Relaxed structures: Al0.25Ga0.75As0.875P0.125/AlAs0.8125P0.1875 on GaAs(001)

Each layer is strained to the substrate's lattice, and an alloy is one quasirandom cell.

A superlattice of the two layers (Al30As41Ga18P7), relaxed in r2SCAN:
96
Lattice="7.9917 0 0 0 7.9917 0 0 0 33.6258" pbc="T T T"
Ga 4 4.036 0.678
Ga 7.987 4.011 0.712
Ga 3.996 7.952 0.672
Al 7.989 7.977 0.707
As 2.012 4.014 2.103
As 5.979 4.019 2.124
As 2.01 7.972 2.099
As 5.981 7.969 2.103
Ga 2.011 1.997 3.485
Ga 5.982 1.988 3.496
Ga 2.047 5.994 3.543
Al 5.946 6.006 3.56
As 0.008 1.988 4.898
As 3.989 1.991 4.913
As 0.007 6.005 4.914
P 3.987 6.003 4.922
Al 0.048 0.001 6.331
Al 0.004 3.996 6.29
Ga 3.991 4.039 6.27
Ga 3.95 7.951 6.307
As 2.003 3.999 7.689
As 5.989 4.001 7.686
P 2.004 7.986 7.688
As 5.989 7.987 7.685
Ga 2.008 1.953 9.055
Ga 5.985 1.997 9.095
Ga 2 6.037 9.062
Ga 5.991 5.995 9.101
As 0.011 1.987 10.492
As 3.985 1.989 10.494
As 0.009 6.004 10.492
As 3.986 6.001 10.496
Ga 3.995 0.002 11.913
Ga 0.01 4.001 11.898
Ga 3.986 3.992 11.896
Al 7.99 7.986 11.917
As 2.003 4.001 13.323
As 5.989 4.003 13.304
As 2.001 7.984 13.325
As 5.991 7.981 13.324
Ga 1.997 1.997 14.722
Ga 5.996 2.001 14.713
Al 5.949 5.989 14.746
Ga 2.044 5.992 14.753
As 3.998 2 16.128
As 7.99 1.999 16.144
P 3.999 5.99 16.12
As 7.988 5.991 16.117
Al 0.001 4.011 17.542
Al 3.995 4.04 17.492
Al 3.996 7.946 17.488
Al 0 7.976 17.539
As 2.014 4.014 18.933
As 5.979 4.015 18.932
As 2.014 7.974 18.929
As 5.978 7.973 18.93
Al 2.006 1.997 20.32
Al 5.985 1.997 20.319
Al 2.038 5.995 20.374
Al 5.953 5.994 20.375
As 0 1.998 21.735
As 3.996 1.998 21.734
P 3.996 5.994 21.738
As 0 5.994 21.752
Al 3.996 4.037 23.103
Al 3.996 7.951 23.103
Al 0 0.002 23.163
Al 0 3.995 23.162
As 2.021 4.001 24.548
As 5.971 4.001 24.549
As 2.021 7.987 24.548
As 5.971 7.987 24.549
Al 2.05 1.998 25.961
Al 5.942 1.998 25.961
Al 2.044 5.994 25.968
Al 5.947 5.994 25.968
As 0 1.998 27.332
P 3.995 1.998 27.334
As 0 5.995 27.329
P 3.995 5.995 27.336
Al 3.995 0.002 28.663
Al 0 4.003 28.743
Al 3.995 3.995 28.66
Al 0 7.985 28.744
As 2.023 4.004 30.117
As 5.968 4.004 30.116
As 2.022 7.984 30.122
As 5.969 7.984 30.12
Al 2.005 2.002 31.519
Al 5.987 2.001 31.517
Al 2.056 5.991 31.554
Al 5.935 5.992 31.55
As 0 1.997 32.93
As 3.997 2 32.928
P 3.998 5.992 32.929
As 7.99 5.995 32.903
